Relaxed surfaces of Hf2In8O15 (C2/c)

Miller indices refer to the conventional cell with roughly a = 10.2 Å, b = 5.5 Å, c = 22.8 Å, beta = 95.8°. A slab's termination, or an adsorbate's site, needn't be the most stable one. Unless it was free, the lattice is the bulk crystal's, which may come from another functional.

A (110) slab (12 Hf, 48 In and 90 O atoms), relaxed in r2SCAN with the first 68 atoms held:
150
Lattice="5.8386 0 0 -2.0575 22.928 0 0 0 30.0559" pbc="T T F"
O 3.827 7.087 11.927
O 2.885 10.118 11.873
O 1.731 4.655 12.023
In 0.154 6.159 12.14
Hf 0.441 2.866 12.167
O 2.453 1.996 12.333
O 4.713 4.188 12.265
O 1.582 21.558 12.38
In 0.641 9.723 12.614
In 0.498 12.968 12.562
O 5.396 1.133 12.796
O -1.313 20.695 12.843
O 2.265 18.503 12.911
In 0.986 16.532 13.036
Hf 0.698 19.825 13.009
O 3.151 15.604 13.249
O -0.592 18.036 13.153
O 4.093 12.573 13.303
In 3.327 0.463 13.573
In 3.085 3.774 13.645
O 0.136 14.702 13.789
O 1.264 11.454 13.873
O 4.919 9.174 14.017
In 3.548 7.33 14.068
In 3.342 10.644 14.075
O 0.908 3.215 14.264
O -0.158 6.519 14.251
O 1.92 8.727 14.33
Hf 3.981 14.216 14.513
In 3.667 17.507 14.535
O 2.767 5.503 14.872
O -0.33 22.868 14.918
O 3.814 2.296 15.043
O 0.522 20.158 15.013
In -1.653 21.073 14.952
In 0.151 1.381 15.104
O 2.609 22.514 15.138
O 1.569 16.951 15.184
In 0.669 4.947 15.521
Hf 0.356 8.238 15.542
O 2.416 13.727 15.726
O -1.345 15.935 15.804
O 3.429 19.239 15.792
In 0.995 11.81 15.98
O -0.582 13.28 16.039
In 0.788 15.124 15.988
O 3.072 11 16.183
O 4.2 7.752 16.267
In 1.251 18.68 16.411
In 1.01 21.991 16.483
O 1.185 6.85 16.806
O 0.243 9.881 16.753
O 4.928 4.418 16.903
Hf 3.638 2.628 17.047
In 3.351 5.922 17.02
O 2.071 3.951 17.145
O 5.65 1.759 17.213
O -1.06 21.321 17.26
In 3.695 12.731 17.442
In 3.838 9.485 17.494
O 2.754 0.896 17.676
O 1.884 20.458 17.723
O -0.376 18.266 17.79
In 4.182 16.295 17.916
Hf 3.895 19.588 17.889
O 2.605 17.799 18.033
O 0.51 15.367 18.129
O 1.451 12.336 18.182
In 3.002 12.72 7.493
In 5.205 0.068 7.884
O 1.843 21.063 7.883
O -1.029 18.397 8.145
O -1.188 21.322 8.172
In 3.709 16.627 8.409
Hf 3.332 19.852 8.404
O 2.168 18.051 8.481
In 5.491 3.528 8.564
O -0.2 15.691 8.571
O 0.954 12.593 8.681
O 2.727 14.884 9.025
O 3.975 11.614 9.113
O 1.567 9.318 9.227
In 0.054 10.778 9.255
In 0.417 7.479 9.401
O 4.698 8.864 9.504
In 0.445 17.661 9.542
In 0.493 21.302 9.488
O 3.541 3.325 9.577
O 2.422 6.756 9.554
Hf 0.792 14.348 9.588
O 4.095 0.074 9.886
O -0.441 5.706 10.047
In 2.618 1.574 10.218
O 0.671 2.544 10.26
O 3.119 20.265 10.328
Hf 3.018 8.5 10.482
In 3.327 5.143 10.562
O 4.251 17.07 10.561
O -0.605 22.731 10.552
O 0.214 19.452 10.853
O -0.761 13.909 10.996
O 1.288 16.145 11.015
In 3.649 12.03 11.083
In 3.392 15.26 11.129
O 2.097 13.467 11.302
O -0.115 11.209 11.396
In 3.421 22.199 11.374
O 1.015 7.971 11.575
In 3.955 18.877 11.573
In 0.381 3.577 18.482
O 3.322 14.483 18.481
In 0.916 0.254 18.682
O 4.452 11.245 18.659
O 2.239 8.987 18.754
In 0.944 7.194 18.927
O 3.048 6.309 19.04
In 0.688 10.424 18.972
O -0.741 8.545 19.06
O 4.123 3.002 19.203
O 0.085 5.384 19.495
In 1.01 17.311 19.494
O 2.884 22.651 19.504
Hf 1.319 13.954 19.574
O 1.218 2.189 19.728
O 3.666 19.91 19.796
In 1.718 20.88 19.838
O -1.062 16.748 20.009
O 0.241 22.38 20.17
In 3.891 4.793 20.514
Hf 3.544 8.106 20.468
O 1.915 15.698 20.502
O 0.795 19.129 20.479
In 3.843 1.152 20.568
O -0.362 13.589 20.552
In 3.92 14.975 20.655
In 4.282 11.676 20.801
O 2.77 13.136 20.829
O 0.362 10.84 20.943
O 1.609 7.57 21.031
O 3.383 9.861 21.375
O 4.537 6.763 21.485
In -1.155 18.926 21.492
O 2.169 4.403 21.575
In 0.628 5.827 21.647
Hf 1.004 2.602 21.652
O 5.525 1.132 21.884
O 5.365 4.057 21.911
O 2.493 1.391 22.173
In -0.869 22.386 22.172
In 1.335 9.734 22.562

A (101) slab (12 Hf, 48 In and 90 O atoms), relaxed in r2SCAN with the first 60 atoms held:
150
Lattice="5.554 0 0 0 26.1436 0 0 0 28.942" pbc="T T F"
O 4.929 3.04 11.975
In 4.184 11.431 11.999
O 3.402 16.112 11.975
In 4.147 24.503 11.999
O 2.507 1.695 12.289
O 0.27 14.767 12.289
In 4.14 5.02 12.444
In 4.191 18.092 12.444
O 4.886 0.32 12.51
O 3.445 13.392 12.51
In 1.333 6.735 12.94
O 0.595 11.395 12.881
In 1.444 19.807 12.94
O 2.182 24.467 12.881
O 3.065 9.897 13.128
O 5.266 22.969 13.128
In 1.33 0.234 13.349
In 1.447 13.306 13.349
O 0.388 8.615 13.434
O 2.389 21.687 13.434
Hf 4.112 1.975 13.731
Hf 4.219 15.047 13.731
O 3.337 6.801 13.779
O 4.994 19.873 13.779
O 0.178 5.297 14.032
O 2.599 18.369 14.032
O 3.337 3.793 14.285
Hf 4.112 8.619 14.332
O 4.994 16.865 14.285
Hf 4.219 21.691 14.332
O 0.388 1.98 14.63
O 2.389 15.051 14.63
In 1.33 10.36 14.715
In 1.447 23.432 14.715
O 3.065 0.698 14.935
O 5.266 13.77 14.935
In 1.333 3.859 15.124
In 1.444 16.931 15.124
O 2.182 12.271 15.182
O 0.595 25.343 15.182
In 4.14 5.574 15.619
O 4.886 10.274 15.554
In 4.191 18.646 15.619
O 3.445 23.346 15.554
O 2.507 8.899 15.775
O 0.27 21.971 15.775
O 4.929 7.554 16.089
In 4.147 12.235 16.065
O 3.402 20.626 16.089
In 4.184 25.307 16.065
In 1.37 0.836 16.498
O 2.152 5.518 16.473
In 1.407 13.908 16.498
O 0.625 18.589 16.473
O 5.284 4.172 16.788
O 3.047 17.244 16.788
In 1.363 7.497 16.943
In 1.414 20.569 16.943
O 2.109 2.797 17.008
O 0.668 15.869 17.008
In 1.419 9.023 7.706
In 1.358 22.095 7.706
O 3.044 12.333 8.062
O 5.287 25.405 8.062
O 0.645 10.905 8.219
O 2.132 23.977 8.219
In 4.127 4.233 8.412
In 4.204 17.305 8.412
O 3.328 9.085 8.504
O 5.003 22.157 8.504
O 0.439 7.533 8.847
O 2.338 20.605 8.847
In 4.254 10.913 8.877
In 4.077 23.984 8.877
O 3.204 6.052 9.175
O 5.127 19.124 9.175
Hf 1.597 12.457 9.308
Hf 1.18 25.529 9.308
O 0.479 4.404 9.46
O 2.298 17.476 9.46
O 3.099 2.839 9.641
O 5.232 15.911 9.641
Hf 1.368 6.113 9.923
Hf 1.409 19.185 9.923
O 0.602 1.195 10.028
In 4.147 7.823 10.003
O 2.175 14.266 10.028
In 4.184 20.895 10.003
O 5.127 12.54 10.228
O 3.204 25.612 10.228
In 4.131 1.35 10.594
O 2.456 11.234 10.643
In 4.199 14.421 10.594
O 0.321 24.305 10.643
O 4.947 9.738 10.769
O 3.384 22.81 10.769
In 1.361 3.015 10.875
In 1.416 16.087 10.875
O 2.196 7.798 11.177
O 0.581 20.87 11.177
O 5.277 6.484 11.402
O 3.054 19.555 11.402
In 1.343 9.68 11.574
In 1.434 22.752 11.574
O 2.134 5.027 11.731
O 0.643 18.099 11.731
O 4.958 0.877 17.279
O 3.373 13.949 17.279
In 4.095 9.298 17.504
O 0.293 12.368 17.484
In 4.236 22.37 17.504
O 2.484 25.44 17.484
O 3.14 11.13 17.745
O 5.191 24.202 17.745
O 0.55 9.201 18.117
O 2.227 22.273 18.117
In 4.174 2.747 18.158
Hf 1.38 4.368 18.236
In 4.157 15.818 18.158
Hf 1.397 17.44 18.236
O 2.966 7.731 18.453
O 5.365 20.803 18.453
O 0.61 6.265 18.708
O 2.167 19.337 18.708
Hf 1.352 11.22 19.027
Hf 1.425 24.292 19.027
O 3.2 4.597 19.082
In 4.132 12.816 19.123
O 5.131 17.669 19.082
In 4.199 25.888 19.123
O 0.367 3.155 19.36
O 2.41 16.227 19.36
O 3.218 1.509 19.525
In 4.19 6.331 19.498
O 5.113 14.58 19.525
In 4.141 19.403 19.498
O 2.164 12.826 19.834
O 0.613 25.898 19.834
In 1.203 8.157 19.91
In 1.574 21.228 19.91
O 5.135 11.191 19.98
O 3.196 24.262 19.98
O 2.24 9.866 20.303
O 0.537 22.938 20.303
In 1.439 1.653 20.798
O 4.928 7.764 20.784
In 1.338 14.724 20.798
O 3.403 20.836 20.784
In 4.118 9.877 21.567
In 4.213 22.948 21.567

A (111) slab (12 Hf, 48 In and 90 O atoms), relaxed in r2SCAN with the first 63 atoms held:
150
Lattice="5.8386 0 0 0.5842 23.6735 0 0 0 29.396" pbc="T T F"
O 1.172 1.433 11.846
O 0.352 4.773 11.881
O 4.111 1.042 11.988
O 5.515 21.376 11.953
In 5.782 14.668 12.226
In 5.434 2.805 12.325
In 3.337 20.702 12.444
O 3.259 3.713 12.454
O 5.126 8.008 12.55
In 2.993 8.84 12.537
O 2.212 6.886 12.947
O 4.363 10.655 12.867
O 3.538 14.128 12.869
O 1.365 10.153 13.082
In 2.512 0.253 13.196
In 2.786 12.082 13.228
O 0.709 12.916 13.197
O 2.596 17.105 13.442
In 6.269 18.057 13.424
In 5.952 6.209 13.468
O 1.71 20.012 13.708
O 5.42 16.111 13.784
O 4.691 19.505 13.849
O 1.027 23.11 13.818
Hf 5.982 21.286 14.077
O 3.97 22.171 14.094
Hf 5.639 9.425 14.167
Hf 3.426 15.486 14.393
O 5.094 2.741 14.466
Hf 3.083 3.626 14.483
O 2.199 1.801 14.742
O 4.373 5.406 14.711
O 3.645 8.8 14.776
O 1.516 4.899 14.852
In 2.796 6.854 15.136
O 0.63 7.806 15.118
In 3.112 18.702 15.092
In 0.44 12.829 15.332
In 0.13 0.985 15.363
O 2.517 11.995 15.363
O 1.861 14.758 15.478
O 1.014 18.025 15.613
O 5.527 10.783 15.691
O 4.701 14.256 15.693
In 6.071 16.071 16.023
O 3.939 16.903 16.01
In 5.727 4.21 16.116
O 5.805 21.198 16.106
In 3.63 22.106 16.235
In 3.283 10.243 16.334
O 4.369 0.196 16.572
O 3.549 3.535 16.607
O 2.873 20.138 16.679
O 2.054 23.478 16.714
In 3.14 13.43 16.952
In 2.793 1.568 17.051
O 0.617 2.475 17.18
In 0.696 19.464 17.17
O 2.484 6.771 17.276
In 0.351 7.603 17.264
O 1.722 9.417 17.593
O 0.896 12.89 17.595
O 5.409 5.649 17.673
In 2.429 15.533 7.27
In 5.045 2.092 7.417
O 5.422 4.207 7.758
O 1.864 9.253 8.03
In 5.673 9.963 8.116
O 4.766 8.131 8.345
O 0.982 11.821 8.299
O 4.124 11.324 8.428
O 6.203 15.168 8.389
In 5.319 13.269 8.582
O 3.382 14.071 8.61
In 2.808 7.6 8.923
O 5.066 18.25 8.893
In 3.138 19.186 8.942
O 4.181 21.034 9.098
O 2.994 0.518 9.227
O 2.167 17.317 9.169
O 1.613 20.529 9.217
Hf 2.446 10.793 9.308
O 0.856 23.131 9.445
Hf 5.729 4.648 9.549
Hf 2.71 22.467 9.495
Hf 6.06 16.719 9.629
O 1.801 3.874 9.832
O 1.195 6.604 9.884
O 4.11 6.149 10.151
In 5.723 20.023 10.173
O 4.767 3.047 10.25
O 0.446 9.893 10.259
In 2.806 2.142 10.439
In 5.424 7.93 10.408
O 3.244 9.123 10.487
In 3.083 14.096 10.627
O 5.154 13.173 10.751
O 4.516 15.949 10.9
O 2.29 12.057 11.031
O 1.528 15.458 11.108
O 3.685 19.15 11.122
In 2.464 5.314 11.28
In 2.831 17.251 11.298
O 0.729 18.149 11.366
In 6.191 23.394 11.356
O 2.662 22.436 11.541
In 5.964 11.439 11.593
O 4.543 8.912 17.704
O 3.902 11.699 17.838
In 6.283 22.707 17.931
In 5.987 10.819 17.962
O 5.807 15.853 18.109
In 3.721 16.845 18.146
In 3.325 4.997 18.306
O 2.798 14.949 18.329
O 4.904 18.756 18.308
O 2.053 18.246 18.494
O 4.216 21.876 18.469
O 1.319 20.961 18.736
Hf 3.343 19.998 18.819
Hf 2.985 8.22 19.019
O 2.411 1.401 19.132
Hf 0.487 2.459 19.3
Hf 0.778 14.175 19.267
O 5.322 0.606 19.356
O 4.773 3.802 19.533
O 1.704 4.265 19.509
O 1.063 7.513 19.464
O 3.959 6.61 19.747
In 5.914 5.696 19.762
In 0.507 17.464 19.871
O 5.65 10.819 19.981
In 3.733 11.668 20.01
In 3.907 23.309 20.066
O 4.945 13.609 20.158
O 2.856 9.748 20.263
O 2.229 13.103 20.32
O 4.264 16.82 20.273
In 3.385 14.943 20.512
O 1.383 15.689 20.549
O 3.037 19.931 20.718
In 1.077 20.869 20.944
O 5.989 19.049 21.161
O 2.292 22.651 21.183
O 0.786 2.228 21.295
In 3.035 3.191 21.332
In 0.767 9.426 21.367
O 5.36 22.374 21.375
In 0.206 0.305 21.546
In 4.049 18.477 22.154

A (001) slab (8 Hf, 32 In and 60 O atoms), relaxed in r2SCAN:
100
Lattice="5.554 0 0 0 10.2718 0 0 0 37.901" pbc="T T F"
O 0.078 0.79 7.624
In 1.403 6.942 8.187
In 4.07 1.753 8.358
In 4.059 5.674 8.715
O 2.299 2.666 8.764
O 5.021 7.719 8.796
O 3.195 0.018 9.28
In 1.243 0.729 9.291
O 0.539 5.201 9.266
O 5.325 2.38 10.03
O 2.481 7.527 10.04
Hf 1.408 3.753 10.249
Hf 4.123 8.747 10.203
O 3.2 4.579 10.859
O 0.371 9.77 10.854
O 2.143 2.03 11.459
In 4.122 2.685 11.709
O 4.881 7.337 11.652
In 1.332 7.849 11.712
O 0.259 4.212 12.115
O 2.967 9.36 12.144
In 4.135 5.649 12.499
In 1.367 0.521 12.603
O 2.194 6.446 13.149
O 4.97 1.308 13.157
O 3.389 3.792 13.579
O 0.621 8.964 13.633
In 1.407 4.508 13.837
In 4.179 9.604 13.801
O 5.289 5.948 14.541
O 2.516 0.834 14.557
In 4.225 2.383 14.893
In 1.454 7.518 14.889
O 0.677 3.131 15.359
O 3.457 8.261 15.357
O 2.374 5.627 15.832
O 5.147 0.507 15.851
Hf 1.444 1.265 16.186
Hf 4.229 6.394 16.165
O 3.055 2.669 16.687
O 0.281 7.792 16.682
In 1.442 4.263 17.172
In 4.217 9.393 17.163
O 4.999 5.038 17.537
O 2.222 10.172 17.54
O 0.63 2.313 18.006
O 3.402 7.444 17.996
In 4.204 3.044 18.442
In 1.425 8.172 18.445
O 5.37 9.683 18.947
O 2.593 4.555 18.954
In 1.427 0.922 19.459
In 4.202 6.066 19.456
O 3.407 1.654 19.895
O 0.625 6.794 19.905
O 4.999 4.066 20.361
O 2.222 9.2 20.364
In 1.44 4.846 20.738
In 4.219 9.975 20.729
O 0.278 1.298 21.214
O 3.058 6.446 21.219
Hf 4.221 2.702 21.715
Hf 1.452 7.845 21.736
O 2.37 3.459 22.05
O 5.151 8.611 22.069
O 3.454 0.835 22.542
O 0.68 5.977 22.545
In 1.448 1.584 23.008
In 4.231 6.721 23.012
O 5.293 3.132 23.344
O 2.512 8.29 23.36
In 1.402 4.634 24.1
In 4.184 9.73 24.064
O 0.612 0.175 24.322
O 3.398 5.274 24.268
O 2.193 2.659 24.744
O 4.971 7.792 24.752
In 4.144 3.445 25.298
In 1.358 8.589 25.402
O 0.19 4.878 25.757
O 3.036 10.026 25.787
In 1.345 1.281 26.192
In 4.109 6.389 26.189
O 2.104 6.901 26.249
O 4.92 1.936 26.442
O 3.148 4.468 27.047
O 0.423 9.659 27.042
Hf 4.185 0.213 27.652
Hf 1.346 5.492 27.698
O 2.548 1.587 27.871
O 5.258 6.711 27.861
In 4.02 3.238 28.61
O 0.418 3.949 28.621
O 3.316 9.037 28.635
O 5.076 1.3 29.137
O 2.244 6.52 29.105
In 1.282 8.565 29.186
In 1.293 2.214 29.543
In 4.18 7.296 29.714
O 2.855 3.176 30.277

A (10-1) slab (12 Hf, 48 In and 90 O atoms), relaxed in r2SCAN:
150
Lattice="5.554 0 0 0 24.236 0 0 0 30.2311" pbc="T T F"
In 3.641 17.572 7.402
O 5.004 3.075 8.083
O 5.153 18.94 8.103
O 3.402 15.26 8.16
In 4.214 20.898 8.195
In 1.252 2.36 8.704
In 1.561 14.479 8.736
O 0.989 7.931 8.801
In 4.153 24.001 8.876
O 0.633 0.37 8.976
O 2.306 4.234 8.957
O 2.196 12.498 9.033
O 0.411 16.209 9.062
In 1.285 18.198 9.094
O 2.299 20.156 9.074
In 1.262 5.965 9.235
In 4.052 11.764 9.644
O 2.999 1.624 9.834
Hf 4.115 3.441 9.753
O 4.927 5.369 9.838
O 5.264 13.584 9.924
O 3.272 17.377 9.913
Hf 4.221 15.492 9.954
O 3.149 9.797 10.058
O 5.164 21.51 10.096
Hf 1.393 8.936 10.39
Hf 1.452 21.015 10.635
O 0.292 2.646 10.743
O 0.227 10.704 10.661
O 2.438 14.662 10.815
O 2.418 22.76 10.89
In 1.364 0.389 10.956
O 2.197 6.941 10.989
In 1.366 12.534 11.039
O 0.619 18.944 11.06
In 4.137 6.26 11.52
In 4.167 18.394 11.513
O 5.303 8.057 11.716
O 3.312 11.906 11.746
O 5.04 23.982 11.718
O 3.312 4.161 11.838
O 4.997 16.209 11.894
O 3.05 20.147 11.925
In 4.106 9.807 12.016
In 4.22 22.014 11.967
In 1.352 3.491 12.306
In 1.431 15.626 12.369
O 2.132 9.14 12.624
O 0.598 21.188 12.716
O 2.114 1.352 12.789
O 0.227 5.274 12.781
O 2.565 17.354 12.845
O 0.65 13.46 12.862
In 1.345 7.074 13.003
In 1.413 19.126 13.111
In 4.107 0.691 13.278
In 4.219 12.812 13.374
O 3.332 6.464 13.646
O 5.277 2.444 13.721
O 4.988 18.513 13.721
O 4.969 10.715 13.785
O 3.059 14.562 13.787
O 3.357 22.838 13.798
In 4.122 4.238 13.887
In 4.211 16.377 13.973
In 1.37 10.044 14.365
In 1.413 22.139 14.391
O 2.157 3.573 14.476
O 0.628 15.674 14.553
O 2.477 11.889 14.723
O 0.323 24.005 14.693
Hf 1.345 1.523 14.799
O 0.415 7.906 14.764
Hf 1.435 13.663 14.867
O 2.334 19.975 14.858
O 3.22 0.899 15.374
Hf 4.119 7.211 15.365
Hf 4.209 19.351 15.432
O 3.077 8.985 15.508
O 5.139 12.968 15.467
O 5.231 21.105 15.538
O 4.926 5.2 15.678
O 3.397 17.301 15.755
In 4.141 22.971 15.84
In 4.184 10.83 15.866
In 1.343 4.497 16.258
In 1.432 16.636 16.344
O 2.495 6.312 16.444
O 0.585 10.159 16.446
O 2.197 22.272 16.434
O 0.566 2.361 16.51
O 0.277 18.43 16.51
O 2.222 14.41 16.586
In 1.335 8.062 16.857
In 1.447 20.183 16.953
In 4.141 1.748 17.12
In 4.209 13.8 17.228
O 2.989 3.52 17.387
O 4.904 7.414 17.369
O 3.44 19.522 17.442
O 5.327 15.6 17.45
O 4.956 23.922 17.515
O 3.422 11.734 17.607
In 4.123 5.248 17.862
In 4.202 17.383 17.926
In 1.448 11.067 18.215
O 2.504 0.727 18.306
O 0.557 4.665 18.337
In 1.334 23.096 18.264
O 2.242 16.713 18.393
O 2.242 8.968 18.485
O 0.251 12.817 18.515
O 0.514 21.128 18.513
In 1.387 2.48 18.718
In 1.417 14.614 18.711
O 4.935 1.93 19.171
In 4.188 8.34 19.192
O 3.357 13.933 19.242
In 4.19 20.485 19.275
O 3.136 22.35 19.341
O 3.116 6.212 19.416
O 5.262 18.228 19.488
O 5.327 10.17 19.57
Hf 4.102 24.095 19.596
Hf 4.161 11.938 19.841
O 0.39 23.6 20.135
O 2.405 11.077 20.173
O 2.282 3.497 20.318
Hf 1.333 5.382 20.277
O 0.29 7.29 20.307
O 0.627 15.505 20.394
O 2.555 19.25 20.397
Hf 1.439 17.433 20.478
In 1.502 9.11 20.587
In 4.292 14.909 20.996
In 4.268 2.676 21.137
O 3.255 0.718 21.157
O 5.143 4.665 21.169
O 3.358 8.376 21.198
O 3.248 16.64 21.274
O 4.921 20.504 21.255
O 4.565 12.943 21.43
In 1.401 21.109 21.355
In 3.993 6.395 21.495
In 4.302 18.514 21.527
In 1.34 24.212 22.036
O 0.401 1.934 22.128
O 2.152 5.613 22.071
O 0.55 17.799 22.148
In 1.913 3.302 22.829
